Relaxed structures from a DFT study of one He atom in fluorosilicate glass (SiOF) with 7% F (modelled as Si36F8O68)

They can include metastable forms, forms that only their symmetry keeps from distorting, and reference structures, such as a clean host or a free molecule. Many lattices were held, and may come from another functional. Learned potentials proposed many of the starting structures, and made any amorphous part.

A cell of the film with one added He (8 F, 1 He, 68 O and 36 Si atoms), relaxed in r2SCAN+rVV10:
113
Lattice="11.8931 -0.1358 -0.2051 -0.1372 11.8298 0.1637 -0.206 0.1629 12.0272" pbc="T T T"
F 10.082 0.402 0.019
O 5.888 3.297 0.054
O 11.104 3.769 0.192
Si 0.65 3.219 0.661
O 0.473 1.621 0.816
F 3.164 11.784 0.79
O 7.139 8.024 0.87
O 6.112 5.611 1.282
O 2.322 7.016 1.328
Si 5.584 4.086 1.428
O 3.996 4.048 1.773
O 1.31 3.881 1.959
Si 6.57 6.997 1.971
Si 3.346 11.433 2.313
O 4.252 10.099 2.421
O 6.41 3.365 2.613
O 5.266 7.66 2.646
F 9.885 2.126 2.801
Si 2.696 4.089 2.754
O 4.192 0.867 2.871
Si 2.064 6.963 2.919
O 1.909 11.148 2.961
O 11.647 0.318 3.094
O 7.71 6.729 3.091
O 0.488 7.159 3.211
Si 4.369 8.781 3.359
O 11.697 9.554 3.364
O 2.604 5.538 3.47
O 2.903 8.157 3.637
O 2.763 2.892 3.84
Si 10.559 1.193 3.882
Si 11.561 8.056 3.945
Si 0.585 11.062 3.864
O 10.008 7.644 4.009
Si 3.845 1.742 4.2
Si 6.542 3.022 4.173
O 7.627 1.872 4.412
Si 8.467 7.37 4.375
O 9.495 0.18 4.582
O 5.145 2.492 4.762
O 7.713 8.736 4.777
O 5.064 9.191 4.761
O 6.815 11.161 4.858
O 11.236 2.122 4.994
O 6.978 4.336 4.989
Si 7.997 0.487 5.119
O 3.314 0.744 5.328
Si 6.505 9.647 5.31
O 0.953 11.205 5.442
O 0.392 8.173 5.587
F 9.477 4.051 5.699
O 8.391 6.388 5.663
Si 8.132 4.835 5.987
Si 2.051 0.291 6.219
O 0.6 4.139 6.512
Si 0.07 2.61 6.585
O 7.939 0.622 6.724
O 1.321 1.611 6.771
F 6.438 9.56 6.889
Si 0.251 8.106 7.179
O 10.754 8.715 7.372
O 7.743 4.498 7.505
O 2.705 5.462 7.491
O 10.983 2.298 7.644
Si 1.099 5.18 7.629
O 0.254 6.549 7.582
O 2.472 11.271 7.613
F 11.297 11.198 7.792
O 1.479 8.835 7.932
O 5.212 4.748 8.146
Si 8.229 0.03 8.19
O 8.884 10.439 8.221
Si 10.414 9.966 8.321
Si 3.878 5.521 8.616
Si 2.299 10.054 8.63
Si 6.707 4.586 8.738
F 9.372 6.823 8.712
O 4.289 7.041 8.916
O 9.116 1.09 9.012
Si 10.408 2.048 9.113
O 0.858 4.514 9.092
O 3.764 9.552 9.057
O 6.736 11.654 9.2
O 7.136 5.875 9.636
He 3.192 1.675 9.678
O 6.771 3.265 9.666
O 9.969 3.455 9.783
O 10.859 9.676 9.842
Si 4.237 8.286 9.932
O 3.299 4.85 9.986
Si 8.522 6.622 10.03
O 1.501 10.509 9.961
O 11.447 1.289 10.114
Si 1.737 4.785 10.423
O 5.674 8.531 10.576
O 8.238 8.074 10.652
Si 6.421 11.641 10.788
Si 0.31 10.031 10.937
O 9.374 5.699 11.04
F 4.872 11.379 10.96
O 1.276 6.198 11.065
O 3.192 8.006 11.133
Si 6.912 2.832 11.23
Si 9.642 4.112 11.23
O 6.892 1.221 11.321
Si 7.012 8.81 11.415
O 1.471 3.601 11.458
O 7.225 10.416 11.49
Si 11.399 0.667 11.614
O 0.692 8.668 11.704
O 8.309 3.408 11.823
Si 1.819 7.519 11.815
O 0.019 11.168 12.042

A cell of the film with one added He (8 F, 1 He, 68 O and 36 Si atoms), relaxed in r2SCAN+rVV10:
113
Lattice="11.8931 -0.1358 -0.2051 -0.1372 11.8298 0.1637 -0.206 0.1629 12.0272" pbc="T T T"
F 10.082 0.406 0.018
O 5.892 3.298 0.055
O 11.11 3.768 0.182
Si 0.655 3.219 0.656
O 0.477 1.621 0.812
F 3.164 11.78 0.789
O 7.132 8.03 0.872
O 6.114 5.613 1.282
O 2.323 7.018 1.327
Si 5.586 4.088 1.428
O 3.998 4.051 1.772
O 1.312 3.882 1.954
Si 6.567 7 1.972
Si 3.347 11.432 2.313
O 4.252 10.099 2.424
O 6.412 3.368 2.614
O 5.259 7.657 2.646
F 9.878 2.114 2.793
Si 2.697 4.091 2.752
He 10.053 4.876 2.761
O 4.192 0.869 2.869
Si 2.063 6.964 2.917
O 1.91 11.148 2.96
O 11.648 0.318 3.093
O 7.706 6.737 3.093
O 0.486 7.159 3.208
Si 4.366 8.781 3.361
O 11.697 9.554 3.359
O 2.603 5.539 3.469
O 2.899 8.159 3.638
O 2.764 2.893 3.837
Si 10.556 1.19 3.879
Si 11.559 8.056 3.942
Si 0.585 11.062 3.861
O 10.007 7.648 4.009
Si 3.845 1.743 4.198
Si 6.543 3.024 4.174
O 7.628 1.875 4.413
Si 8.466 7.374 4.375
O 9.494 0.178 4.582
O 5.145 2.492 4.761
O 7.715 8.742 4.781
O 5.064 9.189 4.763
O 6.81 11.164 4.857
O 11.23 2.127 4.987
O 6.977 4.337 4.991
Si 7.996 0.487 5.118
O 3.313 0.744 5.325
Si 6.503 9.649 5.311
O 0.953 11.202 5.44
O 0.392 8.174 5.583
F 9.477 4.054 5.702
O 8.39 6.39 5.663
Si 8.132 4.838 5.988
Si 2.049 0.292 6.215
O 0.599 4.14 6.509
Si 0.066 2.611 6.579
O 7.938 0.622 6.723
O 1.317 1.611 6.763
F 6.436 9.565 6.89
Si 0.251 8.107 7.175
O 10.755 8.716 7.369
O 7.743 4.503 7.507
O 2.704 5.463 7.488
O 10.98 2.299 7.64
Si 1.099 5.181 7.626
O 0.254 6.55 7.577
O 2.469 11.274 7.612
F 11.296 11.198 7.793
O 1.48 8.835 7.929
O 5.212 4.751 8.146
Si 8.229 0.029 8.189
O 8.883 10.437 8.22
Si 10.413 9.965 8.32
Si 3.878 5.524 8.612
Si 2.298 10.055 8.628
Si 6.707 4.59 8.739
F 9.369 6.83 8.713
O 4.289 7.045 8.909
O 9.117 1.089 9.01
Si 10.407 2.049 9.11
O 0.858 4.516 9.09
O 3.763 9.555 9.056
O 6.736 11.655 9.199
O 7.135 5.878 9.638
O 6.772 3.269 9.667
O 9.966 3.457 9.777
O 10.857 9.673 9.841
Si 4.235 8.288 9.928
O 3.299 4.855 9.984
Si 8.521 6.625 10.032
O 1.498 10.508 9.958
O 11.447 1.293 10.111
Si 1.738 4.787 10.421
O 5.672 8.533 10.574
O 8.236 8.075 10.657
Si 6.42 11.645 10.787
Si 0.308 10.03 10.935
O 9.376 5.701 11.038
F 4.87 11.388 10.957
O 1.274 6.197 11.066
O 3.19 8.005 11.129
Si 6.915 2.834 11.23
Si 9.644 4.114 11.226
O 6.896 1.224 11.319
Si 7.008 8.813 11.416
O 1.477 3.6 11.454
O 7.222 10.419 11.49
Si 11.4 0.669 11.611
O 0.692 8.669 11.704
O 8.312 3.411 11.823
Si 1.818 7.519 11.814
O 0.017 11.169 12.038

A cell of the film with one added He (8 F, 1 He, 68 O and 36 Si atoms), relaxed in r2SCAN+rVV10:
113
Lattice="11.8931 -0.1358 -0.2051 -0.1372 11.8298 0.1637 -0.206 0.1629 12.0272" pbc="T T T"
F 10.087 0.385 -0.009
O 5.895 3.261 0.056
O 11.114 3.74 0.167
Si 0.659 3.19 0.639
O 0.483 1.592 0.794
F 3.147 11.728 0.766
O 7.125 8.001 0.866
O 6.109 5.582 1.269
O 2.325 6.986 1.314
Si 5.584 4.057 1.424
O 3.996 4.019 1.765
O 1.312 3.852 1.941
Si 6.561 6.967 1.963
Si 3.331 11.393 2.293
O 4.244 10.066 2.414
O 6.408 3.346 2.617
O 5.255 7.623 2.64
Si 2.693 4.061 2.742
O 4.169 0.839 2.838
F 9.872 2.096 2.783
Si 2.059 6.934 2.904
O 1.894 11.106 2.942
O 11.636 0.288 3.07
O 7.703 6.696 3.081
O 0.481 7.13 3.189
O 11.674 9.521 3.343
Si 4.361 8.749 3.351
O 2.598 5.509 3.459
O 2.894 8.127 3.628
O 2.759 2.866 3.83
Si 0.567 11.027 3.842
Si 10.551 1.164 3.862
Si 11.553 8.022 3.928
O 10.005 7.599 4.004
Si 3.832 1.704 4.176
Si 6.532 2.989 4.175
O 7.626 1.847 4.412
Si 8.46 7.337 4.364
O 9.491 0.151 4.568
O 5.137 2.437 4.748
O 7.713 8.709 4.76
O 5.061 9.16 4.751
O 6.809 11.133 4.848
O 11.233 2.096 4.97
O 6.95 4.299 5.006
Si 7.994 0.457 5.11
O 3.295 0.698 5.294
Si 6.503 9.617 5.296
O 0.931 11.168 5.421
O 0.396 8.146 5.564
F 9.462 4.022 5.675
O 8.373 6.357 5.654
Si 8.121 4.805 5.983
Si 2.036 0.251 6.193
O 0.609 4.103 6.492
Si 0.068 2.578 6.563
O 7.941 0.586 6.715
O 1.314 1.572 6.75
F 6.439 9.524 6.875
Si 0.255 8.072 7.156
O 10.76 8.683 7.352
O 7.756 4.473 7.509
O 2.71 5.434 7.472
O 10.978 2.272 7.621
Si 1.105 5.148 7.608
O 0.255 6.513 7.553
O 2.463 11.23 7.585
F 11.294 11.165 7.781
O 1.486 8.791 7.916
He 4.516 1.717 8.038
O 5.22 4.729 8.131
O 8.884 10.397 8.206
Si 10.415 9.928 8.306
Si 8.098 11.822 8.343
Si 3.883 5.498 8.597
Si 2.298 10.018 8.61
Si 6.71 4.564 8.734
F 9.36 6.818 8.699
O 4.291 7.019 8.896
O 9.128 1.049 8.998
O 3.765 9.529 9.043
Si 10.412 2.018 9.093
O 0.864 4.486 9.073
O 6.745 11.619 9.194
O 7.135 5.854 9.633
O 6.769 3.245 9.664
O 9.966 3.422 9.764
O 10.858 9.634 9.826
Si 4.239 8.261 9.916
O 1.496 10.475 9.938
O 3.304 4.826 9.967
Si 8.522 6.601 10.022
O 11.46 1.267 10.09
Si 1.742 4.759 10.404
O 5.676 8.508 10.562
O 8.238 8.047 10.659
Si 6.427 11.617 10.781
Si 0.31 9.997 10.919
F 4.875 11.369 10.947
O 9.385 5.672 11.017
O 1.28 6.17 11.05
O 3.195 7.978 11.117
Si 6.919 2.807 11.226
Si 9.648 4.086 11.211
O 6.908 1.196 11.31
O 1.483 3.574 11.44
Si 7.008 8.786 11.412
O 7.222 10.391 11.491
Si 11.407 0.642 11.589
O 0.696 8.64 11.693
O 8.315 3.39 11.814
Si 1.823 7.49 11.801
O 0.017 11.14 12.018

A cell of the film with one added He (8 F, 1 He, 68 O and 36 Si atoms), relaxed in r2SCAN+rVV10:
113
Lattice="11.8931 -0.1358 -0.2051 -0.1372 11.8298 0.1637 -0.206 0.1629 12.0272" pbc="T T T"
F 10.087 0.421 0.012
O 5.896 3.313 0.06
O 11.109 3.795 0.211
F 3.274 0.015 0.619
Si 0.653 3.241 0.678
O 0.472 1.643 0.823
O 7.17 8.032 0.861
O 6.126 5.628 1.285
O 2.311 7.019 1.322
Si 5.591 4.104 1.433
O 4.002 4.075 1.775
O 1.318 3.893 1.979
Si 6.581 7.019 1.963
Si 3.334 11.466 2.297
O 4.242 10.131 2.368
O 6.411 3.381 2.622
O 5.27 7.696 2.61
F 9.897 2.148 2.799
Si 2.708 4.116 2.764
O 4.183 0.889 2.871
Si 2.067 6.988 2.915
O 1.907 11.161 2.958
O 11.655 0.341 3.097
O 7.708 6.758 3.099
O 0.492 7.183 3.221
Si 4.372 8.821 3.315
O 11.691 9.573 3.372
O 2.614 5.568 3.474
O 2.91 8.193 3.608
Si 10.567 1.216 3.883
O 2.791 2.929 3.858
Si 0.586 11.079 3.866
O 10.011 7.655 4.026
Si 11.562 8.075 3.956
Si 3.855 1.76 4.207
Si 6.552 3.047 4.183
O 7.662 1.923 4.433
Si 8.463 7.405 4.38
O 9.505 0.203 4.584
O 5.073 9.252 4.707
O 5.169 2.482 4.772
O 7.72 8.786 4.757
O 6.818 11.214 4.851
O 11.238 2.148 4.997
O 6.964 4.373 4.993
Si 8.012 0.524 5.126
O 3.311 0.767 5.332
Si 6.505 9.695 5.281
O 0.956 11.219 5.443
O 0.397 8.196 5.596
F 9.476 4.115 5.681
O 8.358 6.436 5.677
Si 8.122 4.876 5.987
Si 2.051 0.305 6.223
He 3.605 7.774 6.344
O 0.61 4.152 6.517
Si 0.071 2.626 6.591
O 7.952 0.644 6.731
O 1.314 1.618 6.782
F 6.419 9.59 6.858
Si 0.254 8.12 7.189
O 10.755 8.724 7.384
O 7.747 4.515 7.504
O 2.713 5.464 7.508
O 10.978 2.324 7.647
Si 1.107 5.19 7.638
O 0.265 6.561 7.585
O 2.479 11.28 7.612
F 11.297 11.212 7.784
O 1.478 8.849 7.948
Si 8.237 0.048 8.197
O 5.218 4.754 8.161
O 8.886 10.454 8.225
Si 10.416 9.983 8.324
Si 3.885 5.525 8.633
Si 2.306 10.068 8.634
Si 6.717 4.599 8.744
F 9.393 6.817 8.716
O 4.296 7.044 8.938
O 9.126 1.104 9.023
Si 10.415 2.068 9.121
O 0.859 4.522 9.099
O 3.772 9.559 9.056
O 6.741 11.675 9.204
O 7.145 5.892 9.636
O 6.79 3.281 9.675
O 9.976 3.471 9.8
O 10.866 9.705 9.846
Si 4.243 8.299 9.941
O 3.302 4.853 10.001
Si 8.533 6.634 10.03
O 1.512 10.532 9.965
O 11.461 1.31 10.114
Si 1.737 4.8 10.429
O 8.25 8.095 10.634
O 5.682 8.548 10.582
Si 6.43 11.658 10.793
Si 0.319 10.055 10.939
O 1.278 6.224 11.049
F 4.882 11.394 10.969
O 9.374 5.716 11.053
O 3.197 8.03 11.143
Si 6.922 2.847 11.239
Si 9.647 4.131 11.247
O 6.9 1.237 11.328
Si 7.028 8.826 11.408
O 1.47 3.627 11.475
O 7.239 10.432 11.488
Si 11.407 0.688 11.615
O 0.696 8.69 11.704
O 8.316 3.423 11.84
Si 1.819 7.538 11.812
O 0.03 11.191 12.046

A cell of the film with one added He (8 F, 1 He, 68 O and 36 Si atoms), relaxed in r2SCAN+rVV10:
113
Lattice="12.0532 0.0236 -0.2607 0.0233 12.0602 -0.1696 -0.2632 -0.1715 11.6149" pbc="T T T"
O 5.678 3.716 -0.163
Si 4.088 11.293 -0.065
O 10.878 2.592 0.1
O 3.21 7.325 0.065
O 8.944 0.844 0.447
O 11.087 8.484 0.457
O 5.588 11.071 0.526
O 7.086 7.171 0.653
O 3.519 2.575 0.921
Si 4.681 3.703 1.094
O 3.14 0.021 1.168
Si 9.875 1.931 1.2
O 3.997 5.13 1.269
Si 3.354 6.583 1.484
Si 2.943 1.43 1.917
O 8.862 3.001 1.857
Si 10.676 8.41 2.014
Si 6.08 11.248 2.046
O 1.865 6.513 2.081
Si 7.857 7.041 2.068
O 8.384 5.526 2.218
O 9.114 8.045 2.155
F 7.445 10.483 2.23
O 10.81 1.273 2.323
O 1.391 1.641 2.253
O 5.535 3.295 2.424
O 4.308 7.349 2.548
O 6.277 0.743 2.584
O 11.555 7.255 2.734
O 10.991 9.864 2.651
Si 8.893 4.197 2.94
O 4.922 10.607 2.955
Si 0.204 1.329 3.299
O 3.841 1.49 3.289
Si 5.411 1.926 3.291
O 6.828 7.335 3.274
Si 0.933 6.592 3.384
O 10.406 4.357 3.453
Si 5.314 7.329 3.818
O 0.441 11.929 3.78
O 0.806 5.082 3.942
Si 11.503 10.726 3.915
O 7.971 3.845 4.225
O 2.713 9.817 4.236
Si 11.757 4.09 4.275
Si 4.307 10.065 4.329
O 0.175 2.529 4.389
O 1.614 7.481 4.55
O 5.033 8.664 4.689
O 10.223 11.362 4.663
O 6.032 2.159 4.765
O 5.059 6.081 4.831
O 8.592 1.389 4.98
Si 7.539 2.605 5.148
Si 1.687 8.969 5.176
O 0.26 9.715 5.162
F 7.439 10.025 5.534
O 4.574 11.147 5.485
Si 9.595 0.423 5.8
O 11.544 4.45 5.839
F 11.343 7.039 6.059
F 10.751 1.307 6.417
Si 4.784 5.888 6.415
O 3.678 4.704 6.649
F 7.546 3.028 6.669
O 2.182 8.886 6.708
Si 11.873 5.725 6.77
O 8.851 11.766 6.848
Si 7.659 10.691 6.958
O 4.187 7.224 7.081
Si 4.756 11.182 7.082
O 6.146 5.521 7.187
O 1.406 5.895 7.275
O 6.319 11.48 7.388
Si 3.404 8.487 7.687
O 3.788 0.291 7.823
Si 2.516 4.825 7.765
O 4.41 9.755 7.761
O 8.045 9.515 7.992
O 1.728 3.456 8.098
O 8.516 5.532 8.232
O 11.154 5.544 8.181
He -0.001 11.165 8.197
Si 6.947 5.315 8.568
F 3.222 5.312 9.104
Si 9.856 5.513 9.125
O 11.709 2.434 9.24
O 6.664 3.847 9.173
O 2.903 8.143 9.18
Si 3.602 0.969 9.273
O 4.51 2.306 9.332
Si 1.228 2.715 9.45
O 2.054 1.343 9.557
O 9.263 1.566 9.648
Si 8.427 9.739 9.558
O 6.557 6.398 9.695
O 9.996 9.423 9.809
O 8.064 11.276 9.857
O 9.856 4.16 9.988
Si 10.376 2.645 10.124
Si 5.856 2.805 10.085
O 9.924 6.783 10.123
F 0.129 8.042 10.157
O 4.048 -0.102 10.375
O 6.756 1.503 10.412
Si 8.166 0.733 10.52
Si 10.719 8.145 10.489
O 7.609 8.73 10.491
F 1.542 3.68 10.671
Si 3.477 8.293 10.684
O 5.084 8.253 10.688
Si 6.528 7.575 10.788
O 3.057 9.745 11.255

A cell of the film with one added He (8 F, 1 He, 68 O and 36 Si atoms), relaxed in r2SCAN+rVV10:
113
Lattice="12.0532 0.0236 -0.2607 0.0233 12.0602 -0.1696 -0.2632 -0.1715 11.6149" pbc="T T T"
O 5.674 3.717 -0.17
Si 4.086 11.289 -0.068
He 0.216 11.527 -0.01
O 10.873 2.599 0.105
O 3.214 7.32 0.061
O 8.943 0.846 0.447
O 11.081 8.499 0.454
O 5.587 11.068 0.523
O 7.088 7.174 0.65
O 3.519 2.57 0.915
Si 4.678 3.7 1.089
O 3.139 0.016 1.166
Si 9.872 1.933 1.203
O 3.992 5.125 1.269
Si 3.354 6.58 1.481
Si 2.941 1.427 1.913
O 8.859 3 1.864
Si 10.674 8.418 2.011
Si 6.079 11.244 2.043
O 1.863 6.516 2.075
Si 7.858 7.042 2.066
O 1.388 1.639 2.245
O 8.385 5.527 2.216
O 9.113 8.048 2.156
F 7.445 10.48 2.225
O 10.809 1.271 2.323
O 5.535 3.29 2.417
O 4.308 7.345 2.545
O 6.274 0.738 2.584
O 11.555 7.261 2.726
O 10.986 9.87 2.653
Si 8.889 4.199 2.944
O 4.922 10.6 2.952
Si 0.204 1.331 3.296
O 3.838 1.488 3.285
Si 5.408 1.923 3.287
O 6.828 7.335 3.273
Si 0.931 6.596 3.378
O 10.401 4.358 3.461
Si 5.313 7.327 3.816
O 0.443 11.931 3.779
O 0.802 5.085 3.934
Si 11.503 10.731 3.917
O 7.963 3.851 4.227
O 2.713 9.816 4.235
Si 11.758 4.093 4.274
Si 4.307 10.062 4.327
O 0.177 2.532 4.384
O 1.612 7.482 4.546
O 5.03 8.661 4.688
O 10.226 11.37 4.668
O 6.027 2.159 4.762
O 5.059 6.077 4.828
O 8.589 1.393 4.975
Si 7.534 2.607 5.146
Si 1.685 8.969 5.174
O 0.259 9.717 5.161
F 7.436 10.037 5.529
O 4.575 11.147 5.481
Si 9.592 0.431 5.8
O 11.555 4.45 5.84
F 11.352 7.039 6.056
F 10.744 1.321 6.418
Si 4.787 5.886 6.413
F 7.541 3.026 6.668
O 3.682 4.701 6.652
O 2.18 8.882 6.706
Si 11.88 5.726 6.77
O 8.846 11.776 6.848
Si 7.655 10.699 6.955
O 4.188 7.223 7.077
Si 4.752 11.182 7.079
O 6.15 5.523 7.184
O 1.412 5.895 7.281
O 6.314 11.485 7.388
Si 3.404 8.485 7.683
O 3.781 0.289 7.819
Si 2.522 4.825 7.77
O 4.409 9.755 7.756
O 8.042 9.522 7.987
O 1.73 3.459 8.103
O 8.518 5.536 8.233
O 11.156 5.548 8.179
Si 6.949 5.317 8.567
F 3.231 5.312 9.108
Si 9.859 5.517 9.125
O 11.711 2.438 9.248
O 6.663 3.848 9.17
O 2.906 8.14 9.177
Si 3.6 0.967 9.271
O 4.511 2.302 9.327
Si 1.23 2.717 9.455
O 2.054 1.344 9.559
Si 8.428 9.742 9.552
O 9.264 1.57 9.65
O 6.555 6.399 9.694
O 9.996 9.425 9.798
O 8.066 11.279 9.855
O 9.857 4.165 9.987
Si 10.376 2.65 10.128
Si 5.855 2.806 10.081
O 9.933 6.786 10.123
F 0.134 8.055 10.162
O 4.046 -0.106 10.372
O 6.756 1.505 10.41
Si 8.167 0.735 10.52
Si 10.721 8.153 10.486
O 7.612 8.73 10.485
F 1.547 3.682 10.676
Si 3.478 8.291 10.681
O 5.086 8.257 10.685
Si 6.529 7.577 10.786
O 3.054 9.741 11.253

A cell of the film with one added He (8 F, 1 He, 68 O and 36 Si atoms), relaxed in r2SCAN+rVV10:
113
Lattice="12.0532 0.0236 -0.2607 0.0233 12.0602 -0.1696 -0.2632 -0.1715 11.6149" pbc="T T T"
O 5.681 3.712 -0.172
Si 4.084 11.294 -0.076
O 10.871 2.602 0.093
O 3.207 7.326 0.056
O 8.942 0.846 0.437
O 11.089 8.492 0.447
O 5.584 11.073 0.515
O 7.087 7.17 0.643
O 3.518 2.577 0.911
Si 4.682 3.703 1.084
O 3.136 0.023 1.156
Si 9.871 1.934 1.191
O 4.001 5.132 1.256
Si 3.355 6.582 1.474
Si 2.941 1.432 1.906
O 8.857 3 1.853
Si 10.677 8.413 2.003
Si 6.076 11.248 2.034
O 1.868 6.509 2.074
Si 7.857 7.041 2.058
O 9.116 8.044 2.143
O 1.389 1.645 2.241
O 8.381 5.526 2.212
F 7.442 10.482 2.216
O 10.809 1.273 2.311
O 5.534 3.294 2.415
O 4.31 7.351 2.537
O 6.274 0.742 2.575
O 10.988 9.866 2.643
O 11.557 7.258 2.721
Si 8.888 4.197 2.935
O 4.919 10.605 2.943
Si 0.202 1.331 3.287
O 3.838 1.489 3.279
Si 5.408 1.925 3.282
O 6.829 7.341 3.265
O 10.402 4.358 3.448
Si 0.934 6.593 3.376
Si 5.315 7.331 3.808
O 0.441 11.93 3.768
O 0.802 5.085 3.936
Si 11.502 10.729 3.906
O 7.967 3.846 4.22
O 2.712 9.819 4.229
Si 11.754 4.091 4.267
Si 4.307 10.066 4.319
O 0.172 2.53 4.378
O 1.614 7.484 4.54
O 5.032 8.665 4.679
O 10.224 11.368 4.654
O 6.027 2.158 4.757
O 5.06 6.081 4.819
O 8.587 1.389 4.973
Si 7.535 2.604 5.142
Si 1.685 8.971 5.167
O 0.259 9.718 5.152
F 7.44 10.03 5.523
O 4.577 11.15 5.473
Si 9.594 0.425 5.793
O 11.543 4.448 5.833
F 11.343 7.038 6.042
F 10.748 1.313 6.409
Si 4.783 5.889 6.403
O 3.675 4.705 6.637
F 7.54 3.026 6.663
O 2.18 8.887 6.7
Si 11.872 5.726 6.759
O 8.852 11.767 6.841
Si 7.659 10.692 6.948
O 4.186 7.226 7.067
Si 4.757 11.183 7.07
O 6.143 5.521 7.177
O 1.404 5.896 7.267
O 6.32 11.483 7.378
Si 3.404 8.489 7.676
O 4.41 9.757 7.748
O 3.789 0.293 7.81
Si 2.516 4.827 7.755
O 8.043 9.516 7.982
O 1.726 3.459 8.088
O 8.512 5.541 8.225
O 11.15 5.552 8.17
Si 6.943 5.318 8.559
F 3.224 5.315 9.093
Si 9.853 5.516 9.116
O 11.71 2.438 9.236
O 6.662 3.849 9.164
O 2.907 8.142 9.17
Si 3.6 0.97 9.261
O 4.508 2.307 9.322
Si 1.228 2.717 9.44
O 2.052 1.344 9.543
Si 8.427 9.738 9.547
O 9.266 1.563 9.639
O 6.546 6.4 9.685
O 9.996 9.42 9.794
O 8.066 11.275 9.848
O 9.85 4.16 9.972
Si 10.374 2.647 10.116
Si 5.856 2.805 10.074
O 9.927 6.781 10.12
F 0.131 8.042 10.148
O 4.045 -0.101 10.363
O 6.757 1.502 10.396
Si 8.167 0.732 10.509
Si 10.72 8.145 10.479
O 7.61 8.728 10.48
F 1.548 3.681 10.661
Si 3.476 8.295 10.675
O 5.083 8.258 10.685
Si 6.526 7.576 10.78
O 3.052 9.747 11.244
He -0.056 11.704 11.34

A cell of the film with one added He (8 F, 1 He, 68 O and 36 Si atoms), relaxed in r2SCAN+rVV10:
113
Lattice="12.0532 0.0236 -0.2607 0.0233 12.0602 -0.1696 -0.2632 -0.1715 11.6149" pbc="T T T"
O 5.665 3.721 -0.17
Si 4.084 11.291 -0.067
O 10.875 2.6 0.105
O 3.217 7.32 0.057
O 8.94 0.853 0.45
O 11.078 8.501 0.458
O 5.583 11.069 0.526
O 7.086 7.173 0.646
O 3.513 2.57 0.915
Si 4.67 3.701 1.09
O 3.132 0.016 1.165
Si 9.871 1.939 1.204
O 3.98 5.125 1.273
Si 3.345 6.582 1.479
Si 2.936 1.426 1.913
O 8.861 3.01 1.863
Si 10.667 8.423 2.014
Si 6.077 11.247 2.045
O 1.85 6.525 2.065
Si 7.851 7.048 2.065
O 1.385 1.641 2.25
O 8.377 5.534 2.224
O 9.107 8.053 2.155
F 7.445 10.485 2.226
O 10.805 1.277 2.326
O 5.528 3.292 2.417
O 4.295 7.347 2.548
O 6.272 0.742 2.584
O 11.547 7.268 2.732
O 10.978 9.876 2.656
Si 8.885 4.205 2.948
O 4.921 10.603 2.954
Si 0.199 1.335 3.3
O 3.834 1.486 3.284
Si 5.404 1.925 3.287
O 6.815 7.349 3.263
Si 0.926 6.601 3.374
O 10.396 4.367 3.469
Si 5.305 7.33 3.815
O 0.436 11.937 3.785
O 0.8 5.09 3.928
Si 11.498 10.734 3.921
O 7.958 3.85 4.228
O 2.708 9.826 4.237
Si 11.756 4.101 4.275
Si 4.303 10.066 4.328
O 0.172 2.539 4.386
O 1.614 7.486 4.539
O 5.021 8.662 4.69
O 10.223 11.371 4.675
O 6.02 2.161 4.762
O 5.061 6.078 4.826
O 8.581 1.392 4.977
Si 7.528 2.607 5.148
Si 1.683 8.971 5.172
O 0.256 9.718 5.16
He 8.618 6.754 5.486
F 7.434 10.039 5.534
O 4.576 11.15 5.483
Si 9.587 0.434 5.804
O 11.56 4.463 5.841
F 11.377 7.055 6.063
F 10.736 1.328 6.42
Si 4.789 5.886 6.411
F 7.534 3.026 6.67
O 3.686 4.698 6.65
O 2.179 8.88 6.704
Si 11.89 5.735 6.775
O 8.842 11.78 6.853
Si 7.653 10.701 6.96
O 4.187 7.22 7.076
Si 4.75 11.182 7.081
O 6.153 5.525 7.181
O 1.422 5.895 7.293
O 6.311 11.486 7.393
Si 3.403 8.483 7.681
O 3.776 0.287 7.821
Si 2.531 4.82 7.773
O 4.407 9.753 7.753
O 8.043 9.524 7.991
O 1.735 3.456 8.104
O 8.519 5.535 8.237
O 11.156 5.557 8.18
Si 6.948 5.319 8.566
F 3.245 5.302 9.111
Si 9.86 5.521 9.126
O 11.711 2.438 9.246
O 6.659 3.852 9.172
O 2.905 8.138 9.175
Si 3.599 0.967 9.272
O 4.509 2.302 9.324
Si 1.23 2.716 9.455
O 2.053 1.344 9.564
Si 8.428 9.746 9.556
O 9.262 1.575 9.652
O 6.554 6.406 9.689
O 9.998 9.43 9.801
O 8.065 11.283 9.859
O 9.863 4.169 9.989
Si 10.377 2.652 10.129
Si 5.851 2.809 10.082
O 9.93 6.79 10.126
F 0.133 8.053 10.166
O 4.048 -0.103 10.374
O 6.754 1.51 10.413
Si 8.164 0.741 10.522
Si 10.72 8.155 10.49
O 7.613 8.734 10.489
F 1.544 3.685 10.675
Si 3.479 8.293 10.678
O 5.086 8.263 10.682
Si 6.529 7.581 10.783
O 3.052 9.743 11.249
